Relaxed structures from a DFT study of these cases:
- tricarbonyl(trimethylenemethane)ruthenium adsorbed on a full inhibitor layer of (dimethylamino)trimethylsilane (bound by SiMe3(NMe2) → SiC5H14N* + ½ H2; 1.8 per nm²) on bare Pt(111)
- the reaction Ru(tmm)(CO)3 → Ru(tmm)(CO)2* + CO* (Ru(tmm)(CO)3 = tricarbonyl(trimethylenemethane)ruthenium) at a full inhibitor layer of (dimethylamino)trimethylsilane (bound by SiMe3(NMe2) → SiC5H14N* + ½ H2; 1.8 per nm²) on bare Pt(111)
- the reaction Ru(tmm)(CO)3 → C7H5O3Ru* + H* (by C-H scission; Ru(tmm)(CO)3 = tricarbonyl(trimethylenemethane)ruthenium) at a full inhibitor layer of (dimethylamino)trimethylsilane (bound by SiMe3(NMe2) → SiC5H14N* + ½ H2; 1.8 per nm²) on bare Pt(111)
- tricarbonyl(trimethylenemethane)ruthenium adsorbed on a full inhibitor layer of (dimethylamino)trimethylsilane (bound by SiMe3(NMe2) → SiC5H14N* + ½ H2; 1.8 per nm²), less one molecule per cell, on bare Pt(111)
- the reaction Ru(tmm)(CO)3 → Ru(tmm)(CO)2* + CO* (Ru(tmm)(CO)3 = tricarbonyl(trimethylenemethane)ruthenium) at a full inhibitor layer of (dimethylamino)trimethylsilane (bound by SiMe3(NMe2) → SiC5H14N* + ½ H2; 1.8 per nm²), less one molecule per cell, on bare Pt(111)

They can include metastable forms and reference structures, such as a clean host or a free molecule. Learned potentials proposed many of the starting structures, and made any amorphous part.

A slab (C15H42N3Pt100Si3), relaxed in r2SCAN+rVV10 with the first 50 atoms held:
163
Lattice="13.878 0 0 -6.939 12.0187 0 0 0 25" pbc="T T F"
Pt 0 1.602 6
Pt 2.776 1.602 6
Pt 5.551 1.602 6
Pt 8.327 1.602 6
Pt 11.102 1.602 6
Pt -1.388 4.006 6
Pt 1.388 4.006 6
Pt 4.163 4.006 6
Pt 6.939 4.006 6
Pt 9.715 4.006 6
Pt -2.776 6.41 6
Pt 0 6.41 6
Pt 2.776 6.41 6
Pt 5.551 6.41 6
Pt 8.327 6.41 6
Pt -4.163 8.814 6
Pt -1.388 8.814 6
Pt 1.388 8.814 6
Pt 4.163 8.814 6
Pt 6.939 8.814 6
Pt -5.551 11.217 6
Pt -2.776 11.217 6
Pt 0 11.217 6
Pt 2.776 11.217 6
Pt 5.551 11.217 6
Pt 1.388 0.801 8.266
Pt 4.163 0.801 8.266
Pt 6.939 0.801 8.266
Pt 9.715 0.801 8.266
Pt 12.49 0.801 8.266
Pt 0 3.205 8.266
Pt 2.776 3.205 8.266
Pt 5.551 3.205 8.266
Pt 8.327 3.205 8.266
Pt 11.102 3.205 8.266
Pt -1.388 5.609 8.266
Pt 1.388 5.609 8.266
Pt 4.163 5.609 8.266
Pt 6.939 5.609 8.266
Pt 9.715 5.609 8.266
Pt -2.776 8.012 8.266
Pt 0 8.012 8.266
Pt 2.776 8.012 8.266
Pt 5.551 8.012 8.266
Pt 8.327 8.012 8.266
Pt -4.163 10.416 8.266
Pt -1.388 10.416 8.266
Pt 1.388 10.416 8.266
Pt 4.163 10.416 8.266
Pt 6.939 10.416 8.266
Pt 0.016 0.017 10.52
Pt -1.365 2.393 10.538
Pt 4.161 2.389 10.485
Pt 6.955 2.404 10.479
Pt 9.731 2.408 10.485
Pt -2.752 4.805 10.489
Pt 0.023 4.805 10.546
Pt 2.749 4.786 10.537
Pt 5.55 4.81 10.479
Pt 8.336 4.839 10.538
Pt -1.384 7.231 10.547
Pt 1.393 7.236 10.532
Pt 4.17 7.205 10.483
Pt -5.547 9.606 10.521
Pt -2.75 9.584 10.532
Pt 2.771 9.605 10.521
Pt 5.584 9.598 10.519
Pt -4.157 12.01 10.477
Pt -1.368 12.003 10.486
Pt 1.402 12.012 10.488
Pt 4.178 12.006 10.488
Pt 1.366 2.413 10.588
Pt 6.968 7.224 10.593
Pt 9.695 7.191 10.565
Pt 0.006 9.585 10.587
Pt 6.938 3.968 12.737
Pt -2.754 11.237 12.744
Pt 2.815 1.571 12.761
Pt 5.581 1.598 12.77
Pt 8.35 1.609 12.771
Pt 11.098 1.598 12.773
Pt -1.406 4.002 12.779
Pt 4.197 3.975 12.757
Pt 9.732 3.985 12.775
Pt -2.757 6.395 12.771
Pt 0.027 6.402 12.76
Pt 2.787 6.398 12.755
Pt 5.522 6.389 12.755
Pt -4.133 8.808 12.776
Pt 4.19 8.815 12.758
Pt -5.512 11.202 12.758
Pt 2.81 11.235 12.771
Pt 5.555 11.206 12.752
Pt 0.044 11.254 12.756
Pt -0.014 1.553 12.959
Pt 1.417 3.936 12.98
Pt 8.285 6.374 13.008
Pt 1.452 8.825 12.972
Pt 6.954 8.828 12.963
Pt -1.329 8.871 12.999
C -0.195 1.407 15.004
C 1.649 8.888 15.022
C 7.051 9.042 15.007
H 6.654 0.061 15.058
H 3.454 1.44 15.114
H 0.426 5.741 15.119
H 4.978 6.143 15.08
N 1.432 3.916 15.199
H 6.789 4.546 15.233
N 8.124 6.205 15.228
H -2.086 7.085 15.171
N -1.32 9.057 15.24
H 7.971 9.588 15.25
H 13.657 0.344 15.276
H 12.712 1.831 15.284
H 3.546 3.946 15.329
H 8.51 4.131 15.333
H 10.179 5.785 15.291
H 2.587 9.407 15.259
H -3.401 9.451 15.314
H 6.21 9.674 15.323
H -2.38 10.886 15.296
H -0.639 4.359 15.381
H 2.77 5.536 15.352
H 1.762 7.855 15.374
H -4.122 7.49 15.535
C 0.329 4.791 15.649
C 2.689 4.506 15.708
C 7.747 4.839 15.667
C -2.467 9.873 15.694
C 9.47 6.467 15.768
H -0.457 7.223 15.801
C -1.436 7.691 15.798
Si 1.183 2.241 15.9
Si 6.948 7.44 15.914
Si 0.254 9.741 15.886
C 0.222 11.603 15.904
H 1.25 11.977 15.898
C 2.807 1.332 15.993
C 5.25 6.687 15.993
H 2.587 0.264 16.094
H 4.512 7.487 16.108
H 0.385 4.958 16.732
H 2.694 4.502 16.807
H 7.682 4.806 16.764
H 5.16 6.004 16.843
H -1.817 7.726 16.825
H -2.498 9.907 16.793
H -0.264 11.946 16.823
H 3.372 1.652 16.874
H 9.492 6.312 16.854
C 0.649 2.483 17.689
C 7.464 7.748 17.697
C 0.336 9.262 17.708
H -0.356 2.896 17.782
H 8.411 8.283 17.782
H 0.493 8.195 17.875
H 1.188 9.791 18.145
H 0.641 1.496 18.161
H 6.693 8.374 18.155
H 1.334 3.107 18.268
H 7.531 6.835 18.293
H -0.55 9.571 18.269

A slab (C22H48N3O3Pt100RuSi3), relaxed in r2SCAN+rVV10 with the first 50 atoms held:
180
Lattice="13.878 0 0 -6.939 12.0187 0 0 0 30" pbc="T T F"
Pt 0 1.602 6
Pt 2.776 1.602 6
Pt 5.551 1.602 6
Pt 8.327 1.602 6
Pt 11.102 1.602 6
Pt -1.388 4.006 6
Pt 1.388 4.006 6
Pt 4.163 4.006 6
Pt 6.939 4.006 6
Pt 9.715 4.006 6
Pt -2.776 6.41 6
Pt 0 6.41 6
Pt 2.776 6.41 6
Pt 5.551 6.41 6
Pt 8.327 6.41 6
Pt -4.163 8.814 6
Pt -1.388 8.814 6
Pt 1.388 8.814 6
Pt 4.163 8.814 6
Pt 6.939 8.814 6
Pt -5.551 11.217 6
Pt -2.776 11.217 6
Pt 0 11.217 6
Pt 2.776 11.217 6
Pt 5.551 11.217 6
Pt 1.388 0.801 8.266
Pt 4.163 0.801 8.266
Pt 6.939 0.801 8.266
Pt 9.715 0.801 8.266
Pt 12.49 0.801 8.266
Pt 0 3.205 8.266
Pt 2.776 3.205 8.266
Pt 5.551 3.205 8.266
Pt 8.327 3.205 8.266
Pt 11.102 3.205 8.266
Pt -1.388 5.609 8.266
Pt 1.388 5.609 8.266
Pt 4.163 5.609 8.266
Pt 6.939 5.609 8.266
Pt 9.715 5.609 8.266
Pt -2.776 8.012 8.266
Pt 0 8.012 8.266
Pt 2.776 8.012 8.266
Pt 5.551 8.012 8.266
Pt 8.327 8.012 8.266
Pt -4.163 10.416 8.266
Pt -1.388 10.416 8.266
Pt 1.388 10.416 8.266
Pt 4.163 10.416 8.266
Pt 6.939 10.416 8.266
Pt -1.366 2.384 10.501
Pt 4.161 2.4 10.468
Pt 6.951 2.388 10.467
Pt 9.722 2.39 10.468
Pt -2.754 4.806 10.475
Pt 5.545 4.827 10.541
Pt 8.339 4.817 10.489
Pt -4.159 7.228 10.537
Pt -1.355 7.206 10.494
Pt 1.415 7.217 10.527
Pt -2.768 9.572 10.52
Pt 5.551 9.562 10.534
Pt 8.337 9.572 10.535
Pt -6.921 12.011 10.502
Pt -4.146 12.002 10.472
Pt -1.342 11.966 10.52
Pt 4.16 11.98 10.513
Pt 1.373 2.421 10.605
Pt 0.033 4.797 10.568
Pt 2.749 4.805 10.598
Pt 4.175 7.182 10.564
Pt 6.92 7.184 10.561
Pt 0.057 9.608 10.61
Pt 2.817 9.592 10.584
Pt 1.406 11.96 10.576
Pt 5.568 1.584 12.73
Pt 8.36 1.606 12.745
Pt 11.1 1.608 12.726
Pt -2.759 11.174 12.747
Pt 5.592 11.176 12.742
Pt 2.822 1.505 12.759
Pt 4.184 3.89 12.763
Pt 6.994 3.924 12.751
Pt -1.428 3.967 12.758
Pt 9.726 3.983 12.759
Pt -2.784 6.356 12.763
Pt -0.064 6.363 12.804
Pt 8.365 6.38 12.783
Pt -1.419 8.821 12.791
Pt 7.025 8.824 12.83
Pt -5.506 11.184 12.755
Pt -0.049 1.521 12.919
Pt 2.841 6.363 12.89
Pt 1.455 8.845 12.926
Pt 5.611 6.239 13.014
Pt -4.125 8.751 13.05
Pt 4.294 8.81 12.964
Pt 0.03 11.27 13.019
Pt 2.83 11.28 12.963
Pt 1.387 3.797 13.102
H 1.356 5.573 13.574
H -0.077 7.972 13.663
C 2.865 8.009 14.077
C -0.539 1.409 14.919
H 8.761 5.99 14.949
C 5.531 5.95 14.992
C 2.957 11.394 15.011
H 3.042 1.081 15.079
H 12.461 2.042 15.103
H 8.008 2.499 15.098
C -4.116 9 15.1
H 13.053 0.389 15.165
H 5.848 1.35 15.221
Ru 5.926 7.983 15.168
H -3.532 9.92 15.243
N -0.052 11.507 15.223
N 1.289 3.635 15.339
H -1.928 6.344 15.347
H -1.207 9.756 15.301
H -2.111 11.919 15.33
H 3.867 11.948 15.278
H 0.312 5.51 15.375
H -5.147 9.264 15.356
H 3.09 10.371 15.363
H 3.389 3.471 15.509
H -0.763 4.134 15.533
C 2.876 7.874 15.534
H 2.763 5.122 15.609
H 0.526 9.508 15.587
C 5.766 0.351 15.657
O 5.404 4.989 15.654
H 0.846 7.315 15.666
C 6.364 9.744 15.713
C 0.213 4.528 15.824
H 9.844 4.856 15.771
C -0.318 10.166 15.784
Si 8.468 0.135 15.899
Si 0.881 1.958 15.945
C 2.581 4.088 15.897
C 8.994 5.545 15.931
H -1.069 7.753 15.945
C 2.413 0.916 15.964
C 8.41 1.993 15.982
H -4.804 11.877 15.967
H 9.433 2.361 16.113
H 8.127 4.945 16.228
C -1.863 7.049 16.183
C 1.769 7.493 16.195
C 4.126 8.179 16.297
O 6.636 10.662 16.356
Si -3.516 7.861 16.465
H 4.098 9.221 16.624
H 5.759 0.429 16.754
H 7.823 2.315 16.848
C 6.538 7.481 16.844
H 3.007 1.123 16.859
H 0.265 4.625 16.914
N 9.253 6.587 16.896
H -0.489 10.23 16.865
H 2.565 4.03 16.994
H -1.575 6.494 17.083
H 4.134 7.566 17.201
H 1.776 7.353 17.271
C 0.318 2.102 17.73
H -2.874 9.928 17.671
C 1.636 11.567 17.682
H -0.653 2.587 17.838
H 1.773 10.486 17.762
C -3.412 9.017 17.945
O 6.633 7.231 17.962
H 9.452 0.025 18.131
H 0.223 1.082 18.114
C 9.339 6.043 18.24
H -4.411 9.314 18.276
H 0.772 11.852 18.287
H 1.037 2.621 18.37
H 10.206 5.373 18.37
H 8.439 5.46 18.46
H -2.891 8.568 18.794
H 9.405 6.839 18.981

A slab (C22H48N3O3Pt100RuSi3), relaxed in r2SCAN+rVV10 with the first 50 atoms held:
180
Lattice="13.878 0 0 -6.939 12.0187 0 0 0 30" pbc="T T F"
Pt 0 1.602 6
Pt 2.776 1.602 6
Pt 5.551 1.602 6
Pt 8.327 1.602 6
Pt 11.102 1.602 6
Pt -1.388 4.006 6
Pt 1.388 4.006 6
Pt 4.163 4.006 6
Pt 6.939 4.006 6
Pt 9.715 4.006 6
Pt -2.776 6.41 6
Pt 0 6.41 6
Pt 2.776 6.41 6
Pt 5.551 6.41 6
Pt 8.327 6.41 6
Pt -4.163 8.814 6
Pt -1.388 8.814 6
Pt 1.388 8.814 6
Pt 4.163 8.814 6
Pt 6.939 8.814 6
Pt -5.551 11.217 6
Pt -2.776 11.217 6
Pt 0 11.217 6
Pt 2.776 11.217 6
Pt 5.551 11.217 6
Pt 1.388 0.801 8.266
Pt 4.163 0.801 8.266
Pt 6.939 0.801 8.266
Pt 9.715 0.801 8.266
Pt 12.49 0.801 8.266
Pt 0 3.205 8.266
Pt 2.776 3.205 8.266
Pt 5.551 3.205 8.266
Pt 8.327 3.205 8.266
Pt 11.102 3.205 8.266
Pt -1.388 5.609 8.266
Pt 1.388 5.609 8.266
Pt 4.163 5.609 8.266
Pt 6.939 5.609 8.266
Pt 9.715 5.609 8.266
Pt -2.776 8.012 8.266
Pt 0 8.012 8.266
Pt 2.776 8.012 8.266
Pt 5.551 8.012 8.266
Pt 8.327 8.012 8.266
Pt -4.163 10.416 8.266
Pt -1.388 10.416 8.266
Pt 1.388 10.416 8.266
Pt 4.163 10.416 8.266
Pt 6.939 10.416 8.266
Pt 8.323 0.004 10.53
Pt -1.336 2.395 10.539
Pt 4.151 2.395 10.462
Pt 6.958 2.402 10.535
Pt 9.71 2.4 10.525
Pt 2.737 4.812 10.504
Pt 5.563 4.833 10.472
Pt 8.351 4.806 10.535
Pt 11.121 4.754 10.541
Pt -1.384 7.2 10.525
Pt 1.38 7.235 10.528
Pt 4.158 7.234 10.495
Pt 9.701 7.188 10.487
Pt 6.923 7.252 10.544
Pt -2.76 9.582 10.521
Pt 8.287 9.611 10.502
Pt -4.187 11.997 10.475
Pt -1.388 12 10.482
Pt 4.162 11.991 10.51
Pt 13.84 0.001 10.566
Pt 1.374 2.406 10.569
Pt 0.006 4.763 10.615
Pt -0.015 9.577 10.588
Pt 2.743 9.634 10.561
Pt 5.552 9.641 10.609
Pt 11.139 1.615 12.657
Pt 4.17 3.998 12.687
Pt -2.79 6.373 12.72
Pt -4.203 8.804 12.715
Pt 2.789 1.556 12.756
Pt 5.471 1.584 12.75
Pt 6.877 4.016 12.784
Pt 0.02 6.371 12.764
Pt 2.763 6.425 12.764
Pt 8.324 6.445 12.801
Pt 5.475 6.463 12.814
Pt 4.127 8.819 12.801
Pt -5.563 11.175 12.754
Pt -2.808 11.203 12.754
Pt -0.065 11.193 12.771
Pt 8.182 1.597 12.898
Pt 9.683 4.002 12.922
Pt 2.718 11.222 12.868
Pt 0.078 1.546 12.988
Pt -1.374 3.948 12.976
Pt 1.465 3.97 13.021
Pt -1.426 8.781 12.965
Pt 1.357 8.82 12.998
Pt 6.905 8.841 13.036
Pt 5.449 11.246 13.058
H 6.901 5.674 13.641
C 9.708 3.517 14.812
Ru 10.034 1.058 14.929
C 8.053 1.606 14.883
C 4.736 11.589 14.936
C 0.329 1.259 15.016
C -1.693 3.736 14.994
H -2.509 6.697 15.039
H 4.061 3.451 15.062
C 1.402 8.924 15.052
C 7.261 8.987 15.063
H 0.626 0.213 15.173
H 3.714 1.088 15.201
H 3.655 5.185 15.17
N -1.608 8.599 15.17
H -3.696 8.657 15.203
H 8.339 8.832 15.179
N 1.974 3.906 15.252
H -1.748 4.77 15.345
H -0.747 6.681 15.263
H 2.179 9.651 15.316
H 7.075 10.031 15.323
H -2.936 10.253 15.304
H -0.946 11.654 15.29
H 8.815 3.659 15.413
H 1.518 5.944 15.392
H 4.306 7.277 15.359
H 1.765 7.956 15.41
H -0.662 1.355 15.458
C 10.909 3.136 15.459
H -0.842 3.253 15.457
C 3.404 4.187 15.533
H 6.754 4.581 15.479
H 9.076 6.077 15.491
O 7.185 1.87 15.632
C -1.67 7.179 15.561
C -2.865 9.219 15.636
H 0.179 4.877 15.841
Si 1.595 2.243 15.947
C 1.249 5.019 15.905
O 5.135 11.017 15.889
Si -0.151 9.374 15.966
C 3.166 1.251 16.135
C -0.65 11.139 16.207
C 4.623 7.716 16.31
C 9.571 0.05 16.433
C 6.597 5.098 16.446
Si 6.469 7.935 16.398
H 4.16 8.702 16.385
H 2.86 0.265 16.504
C 8.681 6.312 16.497
N 7.24 6.382 16.518
C 10.808 2.301 16.606
H 3.572 4.159 16.62
H 5.523 5.209 16.576
H -1.824 7.086 16.643
H -2.933 9.168 16.732
H 0.145 11.711 16.672
H 9.12 7.262 16.81
H 3.858 1.683 16.862
H -1.499 11.17 16.895
H 1.54 5.097 16.959
H 11.721 1.966 17.089
H 4.242 7.103 17.134
H 6.97 4.426 17.233
H 9.043 5.537 17.189
H 9.96 2.436 17.272
O 2.46 11.473 17.402
C 0.951 2.537 17.687
H 0.034 3.128 17.719
H 0.323 7.587 17.674
C 0.023 8.637 17.685
H 6.424 9.889 17.929
C 6.889 8.902 17.959
H 0.729 1.561 18.129
H 7.967 9.045 18.072
H 0.815 9.197 18.192
H 1.69 3.023 18.33
H -0.881 8.734 18.293
H 6.529 8.375 18.847

A slab (C17H34N2O3Pt100RuSi2), relaxed in r2SCAN+rVV10 with the first 50 atoms held:
159
Lattice="13.878 0 0 -6.939 12.0187 0 0 0 25" pbc="T T F"
Pt 0 1.602 6
Pt 2.776 1.602 6
Pt 5.551 1.602 6
Pt 8.327 1.602 6
Pt 11.102 1.602 6
Pt -1.388 4.006 6
Pt 1.388 4.006 6
Pt 4.163 4.006 6
Pt 6.939 4.006 6
Pt 9.715 4.006 6
Pt -2.776 6.41 6
Pt 0 6.41 6
Pt 2.776 6.41 6
Pt 5.551 6.41 6
Pt 8.327 6.41 6
Pt -4.163 8.814 6
Pt -1.388 8.814 6
Pt 1.388 8.814 6
Pt 4.163 8.814 6
Pt 6.939 8.814 6
Pt -5.551 11.217 6
Pt -2.776 11.217 6
Pt 0 11.217 6
Pt 2.776 11.217 6
Pt 5.551 11.217 6
Pt 1.388 0.801 8.266
Pt 4.163 0.801 8.266
Pt 6.939 0.801 8.266
Pt 9.715 0.801 8.266
Pt 12.49 0.801 8.266
Pt 0 3.205 8.266
Pt 2.776 3.205 8.266
Pt 5.551 3.205 8.266
Pt 8.327 3.205 8.266
Pt 11.102 3.205 8.266
Pt -1.388 5.609 8.266
Pt 1.388 5.609 8.266
Pt 4.163 5.609 8.266
Pt 6.939 5.609 8.266
Pt 9.715 5.609 8.266
Pt -2.776 8.012 8.266
Pt 0 8.012 8.266
Pt 2.776 8.012 8.266
Pt 5.551 8.012 8.266
Pt 8.327 8.012 8.266
Pt -4.163 10.416 8.266
Pt -1.388 10.416 8.266
Pt 1.388 10.416 8.266
Pt 4.163 10.416 8.266
Pt 6.939 10.416 8.266
Pt -0.011 0.033 10.52
Pt 2.768 0.009 10.479
Pt -1.386 2.411 10.531
Pt 4.161 2.391 10.482
Pt 6.953 2.421 10.527
Pt 9.729 2.422 10.514
Pt 2.744 4.785 10.527
Pt 5.557 4.797 10.507
Pt 8.332 4.77 10.512
Pt -1.427 7.183 10.524
Pt 1.368 7.22 10.481
Pt 4.153 7.213 10.476
Pt 6.934 7.228 10.508
Pt 9.71 7.204 10.541
Pt -2.779 9.619 10.469
Pt 0.012 9.636 10.524
Pt 2.804 9.627 10.534
Pt 8.303 9.621 10.529
Pt -1.336 12.012 10.53
Pt 4.16 12.005 10.523
Pt 1.357 2.419 10.593
Pt 0.007 4.792 10.55
Pt 11.079 4.828 10.586
Pt 5.595 9.597 10.57
Pt 1.409 11.989 10.581
Pt 8.223 6.319 12.679
Pt 2.769 6.417 12.75
Pt -1.367 8.839 12.724
Pt -4.132 8.951 12.734
Pt -2.765 11.261 12.739
Pt 2.789 1.605 12.768
Pt 5.548 1.612 12.759
Pt 8.338 1.584 12.75
Pt 11.097 1.609 12.758
Pt -1.432 4.035 12.777
Pt 4.148 3.994 12.755
Pt -0.023 6.433 12.753
Pt 5.478 6.394 12.751
Pt 1.403 8.791 12.759
Pt 4.172 8.791 12.797
Pt 5.58 11.19 12.778
Pt -5.556 11.255 12.772
Pt 6.895 3.997 12.938
Pt -0.027 1.582 12.964
Pt 1.37 3.996 12.994
Pt 9.69 3.985 12.967
Pt 0.031 11.214 12.989
Pt 2.836 11.199 12.971
Pt -2.824 6.483 13.056
Pt 6.959 8.769 13.093
Ru 9.016 7.599 14.791
C -0.195 1.511 15.014
C 6.998 4.282 15
C -2.995 6.785 15.04
C 2.973 11.283 15.022
H 3.428 1.646 15.081
C 9.473 3.941 15.052
H 1.047 8.215 15.055
C 7.093 8.307 15.058
H 5.847 1.02 15.184
H 9.266 2.881 15.232
N 1.381 4.075 15.188
H 0.309 5.904 15.151
N -0.039 11.204 15.194
H 10.049 0.317 15.301
H -0.2 0.457 15.322
H 12.704 1.928 15.282
H 3.496 4.123 15.342
H 6.184 4.927 15.33
H 2.714 5.713 15.308
H -1.148 9.394 15.32
H 3.883 10.751 15.327
H -2.124 10.874 15.314
H 7.601 1.168 15.409
H 6.848 3.259 15.359
H -0.699 4.468 15.362
C 8.322 4.772 15.416
H 10.408 4.241 15.521
C 0.252 4.926 15.639
C 6.722 0.576 15.673
C 2.632 4.691 15.691
C -1.201 10.421 15.685
Si 1.164 2.391 15.906
O -2.235 6.553 15.91
O 6.299 8.448 15.911
Si 1.527 10.541 15.904
C 2.811 1.525 15.98
C 1.454 8.683 15.96
H 2.64 0.452 16.11
H 2.473 8.303 16.087
C -4.39 8.855 16.064
C 8.451 5.915 16.237
H 0.294 5.071 16.723
H 7.535 6.281 16.69
H 6.572 0.585 16.758
H 3.389 1.884 16.838
H 2.619 4.72 16.788
H 0.849 8.349 16.809
O -4.098 9.693 16.805
H -1.222 10.424 16.782
H 9.32 5.93 16.888
C 0.623 2.622 17.689
C 1.603 11.105 17.693
H 8.709 0.159 17.802
H -0.392 3.012 17.781
H 0.641 1.636 18.162
H 2.456 10.595 18.152
H 1.292 3.265 18.266
H 0.717 10.832 18.272

A slab (C17H34N2O3Pt100RuSi2), relaxed in r2SCAN+rVV10 with the first 50 atoms held:
159
Lattice="13.878 0 0 -6.939 12.0187 0 0 0 25" pbc="T T F"
Pt 0 1.602 6
Pt 2.776 1.602 6
Pt 5.551 1.602 6
Pt 8.327 1.602 6
Pt 11.102 1.602 6
Pt -1.388 4.006 6
Pt 1.388 4.006 6
Pt 4.163 4.006 6
Pt 6.939 4.006 6
Pt 9.715 4.006 6
Pt -2.776 6.41 6
Pt 0 6.41 6
Pt 2.776 6.41 6
Pt 5.551 6.41 6
Pt 8.327 6.41 6
Pt -4.163 8.814 6
Pt -1.388 8.814 6
Pt 1.388 8.814 6
Pt 4.163 8.814 6
Pt 6.939 8.814 6
Pt -5.551 11.217 6
Pt -2.776 11.217 6
Pt 0 11.217 6
Pt 2.776 11.217 6
Pt 5.551 11.217 6
Pt 1.388 0.801 8.266
Pt 4.163 0.801 8.266
Pt 6.939 0.801 8.266
Pt 9.715 0.801 8.266
Pt 12.49 0.801 8.266
Pt 0 3.205 8.266
Pt 2.776 3.205 8.266
Pt 5.551 3.205 8.266
Pt 8.327 3.205 8.266
Pt 11.102 3.205 8.266
Pt -1.388 5.609 8.266
Pt 1.388 5.609 8.266
Pt 4.163 5.609 8.266
Pt 6.939 5.609 8.266
Pt 9.715 5.609 8.266
Pt -2.776 8.012 8.266
Pt 0 8.012 8.266
Pt 2.776 8.012 8.266
Pt 5.551 8.012 8.266
Pt 8.327 8.012 8.266
Pt -4.163 10.416 8.266
Pt -1.388 10.416 8.266
Pt 1.388 10.416 8.266
Pt 4.163 10.416 8.266
Pt 6.939 10.416 8.266
Pt 0.004 0.029 10.513
Pt -1.37 2.405 10.529
Pt 4.175 2.385 10.48
Pt 6.96 2.422 10.527
Pt 9.733 2.42 10.514
Pt 0.028 4.784 10.547
Pt 2.765 4.783 10.523
Pt 5.573 4.803 10.507
Pt 8.343 4.774 10.524
Pt -4.15 7.189 10.537
Pt -1.406 7.18 10.509
Pt 1.388 7.219 10.477
Pt 4.173 7.224 10.498
Pt 6.949 7.221 10.516
Pt -2.793 9.601 10.486
Pt 0.028 9.628 10.528
Pt 5.574 9.612 10.534
Pt 8.294 9.598 10.548
Pt -4.164 12.012 10.481
Pt -1.334 11.999 10.532
Pt 4.155 12.016 10.518
Pt 1.378 2.412 10.594
Pt 11.1 4.809 10.572
Pt 2.834 9.616 10.575
Pt 1.412 11.978 10.579
Pt 8.351 1.589 12.748
Pt 0.025 6.422 12.744
Pt 2.791 6.389 12.739
Pt 8.292 6.357 12.71
Pt -1.362 8.817 12.72
Pt -2.755 11.218 12.747
Pt 5.59 11.25 12.745
Pt 2.829 1.579 12.765
Pt 5.576 1.597 12.757
Pt 11.115 1.62 12.757
Pt -1.388 4.025 12.78
Pt 4.191 3.975 12.752
Pt 5.526 6.353 12.759
Pt 1.439 8.784 12.764
Pt -4.155 8.881 12.796
Pt -5.529 11.232 12.775
Pt 6.951 4.006 12.945
Pt 4.195 8.808 12.932
Pt 0.009 1.588 12.961
Pt 1.417 3.966 12.994
Pt 9.738 3.994 12.972
Pt -2.732 6.445 13.002
Pt 6.987 8.814 13.029
Pt 0.035 11.193 12.991
Pt 2.832 11.219 12.981
C 5.547 8.536 14.376
Ru 9.26 7.352 14.887
C -0.182 1.515 15.011
C 7.079 4.289 15.003
H 1.095 8.215 15.048
C 2.943 11.337 15.033
H 3.423 1.534 15.079
C 9.555 3.922 15.056
C -2.805 6.864 15.07
H 5.797 0.976 15.177
H 9.351 2.859 15.229
N 1.455 4.039 15.186
H 0.451 5.902 15.154
N -0.059 11.177 15.195
H 9.97 0.378 15.301
H -0.212 0.461 15.316
H 12.725 1.953 15.27
H 3.574 4.029 15.324
H 6.274 4.941 15.344
H 2.832 5.64 15.308
H -1.12 9.338 15.323
H -2.14 10.79 15.306
H 7.545 1.152 15.422
H 6.914 3.266 15.36
H -0.609 4.505 15.364
H 3.87 10.849 15.359
H 10.495 4.221 15.52
C 8.408 4.746 15.454
O 5.495 8.406 15.548
C 0.359 4.928 15.64
C 6.673 0.545 15.674
C 2.727 4.617 15.683
C -1.204 10.365 15.681
O -1.874 6.759 15.795
Si 1.192 2.364 15.91
Si 1.519 10.547 15.91
C 2.812 1.451 15.988
C 1.488 8.688 15.958
H 2.608 0.386 16.138
H 2.514 8.33 16.089
C -4.482 8.634 16.193
C 8.539 5.826 16.349
H 0.407 5.072 16.724
H 6.511 0.55 16.757
H 3.41 1.806 16.833
H 2.723 4.638 16.78
H 7.622 6.225 16.776
H 0.882 8.337 16.798
H -1.229 10.369 16.778
H 9.388 5.791 17.026
O -4.365 9.494 16.962
C 0.652 2.614 17.689
C 1.572 11.109 17.701
H 8.659 0.166 17.811
H -0.352 3.033 17.776
H 0.64 1.629 18.165
H 2.427 10.612 18.169
H 1.337 3.24 18.267
H 0.684 10.822 18.27
